Relaxed structures: P42/mnm MoO2(001) on P42/mnm SnO2(100)

2 cells of MoO2(001) on 3 of SnO2(100), with [100] along [010]; the film is strained by −2.1% and −3.3% in the plane and +3.3% along its normal. The learned potential PET-MAD placed the film on the substrate, for up to three pairs of terminations. DFT then relaxed up to 6 Å on each side of the interface, with the rest of the substrate held and the rest of the film rigid, and the same atoms of each slab alone.

The interface (18 Mo, 84 O and 24 Sn atoms), relaxed in r2SCAN+rVV10:
126
Lattice="0 4.7519 0 -9.6145 0 0 0 0 44.8" pbc="T T F"
O -6.41 1.725 6.592
O -3.206 1.725 6.592
O -0.001 1.725 6.592
Sn -8.013 2.321 7.626
Sn -4.808 2.321 7.626
Sn -1.603 2.321 7.626
O -6.41 3.425 8.485
O -3.205 3.425 8.485
O 0 3.425 8.485
O -8.013 0.973 9.143
O -4.809 0.973 9.143
O -1.604 0.973 9.143
Sn -6.411 0.005 10.028
Sn -3.206 0.005 10.028
Sn -0.001 0.005 10.028
O -8.013 3.822 10.936
O -4.809 3.822 10.936
O -1.604 3.822 10.936
O -6.41 1.451 11.487
O -3.205 1.451 11.487
O 0 1.451 11.487
Sn -8.012 2.376 12.4
Sn -4.807 2.376 12.4
Sn -1.602 2.376 12.4
O -6.41 3.3 13.323
O -3.205 3.3 13.323
O 0 3.3 13.323
O -8.012 0.923 13.852
O -4.807 0.923 13.852
O -1.602 0.923 13.852
Sn -6.41 0 14.776
Sn -3.205 0 14.776
Sn 0 0 14.776
O -8.012 3.828 15.699
O -4.807 3.828 15.699
O -1.602 3.828 15.699
O -6.41 1.452 16.228
O -3.205 1.452 16.228
O 0 1.452 16.228
Sn -8.012 2.376 17.152
Sn -4.807 2.376 17.152
Sn -1.602 2.376 17.152
O -6.41 3.3 18.075
O -3.205 3.3 18.075
O 0 3.3 18.075
O -8.012 0.923 18.604
O -4.807 0.923 18.604
O -1.602 0.923 18.604
Sn -6.41 0 19.528
Sn -3.205 0 19.528
Sn 0 0 19.528
O -8.002 3.816 20.436
O -1.606 3.818 20.396
O -4.815 3.823 20.482
O -3.257 1.462 20.985
O -9.613 1.373 21.058
O -6.372 1.425 21.064
Sn -1.665 2.396 21.83
Sn -7.979 2.375 21.871
Sn -4.781 2.422 22.031
O -0.029 3.34 22.643
O -3.144 3.42 22.837
O -6.444 3.316 22.911
O -1.709 1.061 23.366
O -4.767 0.94 23.545
O -8.001 0.996 23.466
Sn -0.064 0.066 23.953
Sn -6.42 4.75 24.439
Sn -3.19 0.049 24.544
O -4.247 3.23 25.236
O -8.819 3.306 25.189
O -1.37 4.571 25.461
O -3.683 0.514 26.648
Mo -0.139 3.621 26.733
Mo -5.21 3.702 26.833
O -1.425 2.307 26.887
O -6.51 2.43 26.882
O -8.643 0.42 26.984
O -6.21 0.086 28.135
Mo -2.605 1.363 28.116
O -3.968 2.769 28.101
Mo -7.624 1.458 28.227
O -1.316 4.674 28.239
O -8.934 2.898 28.383
Mo -5.091 3.817 29.348
O -3.785 0.413 29.515
O -8.637 0.431 29.636
O -1.641 2.421 29.562
O -6.408 2.459 29.561
Mo -0.347 3.843 29.819
Mo -7.471 1.432 30.838
Mo -2.783 1.478 30.809
O -6.101 0.054 30.916
O -8.844 2.774 31.04
O -4.131 2.838 30.971
O -1.458 0.132 31.061
O -8.559 0.423 32.346
O -3.751 0.423 32.346
O -6.519 2.487 32.347
O -1.712 2.487 32.347
Mo -5.135 3.83 32.348
Mo -0.327 3.83 32.348
O -6.133 0.113 33.771
O -1.325 0.113 33.771
O -8.945 2.796 33.772
O -4.138 2.796 33.772
Mo -7.538 1.452 33.947
Mo -2.731 1.452 33.947
O -8.536 0.385 35.245
O -3.729 0.385 35.245
O -6.54 2.521 35.247
O -1.733 2.521 35.247
Mo -5.133 3.828 35.233
Mo -0.326 3.828 35.233
O -6.149 0.166 36.531
O -1.341 0.166 36.531
O -8.93 2.739 36.536
O -4.123 2.739 36.536
Mo -7.54 1.45 36.621
Mo -2.733 1.45 36.621
Mo -5.137 3.828 37.727
Mo -0.329 3.828 37.727
O -8.614 0.339 38.019
O -3.807 0.339 38.019
O -6.464 2.569 38.024
O -1.657 2.569 38.024

The strained slab of P42/mnm MoO2(001) alone (18 Mo and 36 O atoms), relaxed in r2SCAN+rVV10:
54
Lattice="0 4.7519 0 -9.6145 0 0 0 0 25.6" pbc="T T F"
O -8.605 0.468 7.212
O -3.797 0.468 7.213
O -6.466 2.684 7.212
O -1.658 2.684 7.212
Mo -5.131 3.951 7.461
Mo -0.324 3.951 7.462
Mo -7.535 1.576 8.62
Mo -2.727 1.576 8.62
O -6.135 0.285 8.655
O -1.327 0.286 8.656
O -8.935 2.866 8.656
O -4.128 2.866 8.655
O -8.537 0.494 9.948
O -3.729 0.494 9.948
O -6.533 2.658 9.947
O -1.726 2.658 9.948
Mo -5.131 3.952 10.016
Mo -0.324 3.952 10.018
Mo -7.534 1.576 11.241
Mo -2.727 1.576 11.241
O -6.148 0.263 11.392
O -1.341 0.263 11.393
O -8.92 2.888 11.392
O -4.114 2.889 11.391
O -8.554 0.544 12.756
O -3.747 0.544 12.756
O -6.515 2.608 12.757
O -1.708 2.608 12.757
Mo -5.13 3.951 12.758
Mo -0.323 3.951 12.758
O -6.128 0.234 14.181
O -1.321 0.234 14.181
O -8.941 2.917 14.181
O -4.134 2.917 14.181
Mo -7.534 1.573 14.357
Mo -2.726 1.573 14.357
Mo -5.129 3.949 15.643
Mo -0.322 3.949 15.643
O -8.532 0.506 15.654
O -3.725 0.506 15.654
O -6.536 2.642 15.656
O -1.729 2.642 15.656
O -6.144 0.287 16.941
O -1.337 0.287 16.941
O -8.926 2.861 16.946
O -4.119 2.861 16.946
Mo -7.536 1.571 17.031
Mo -2.729 1.571 17.031
Mo -5.132 3.95 18.136
Mo -0.325 3.95 18.136
O -8.61 0.46 18.429
O -3.803 0.46 18.429
O -6.46 2.691 18.434
O -1.652 2.691 18.434
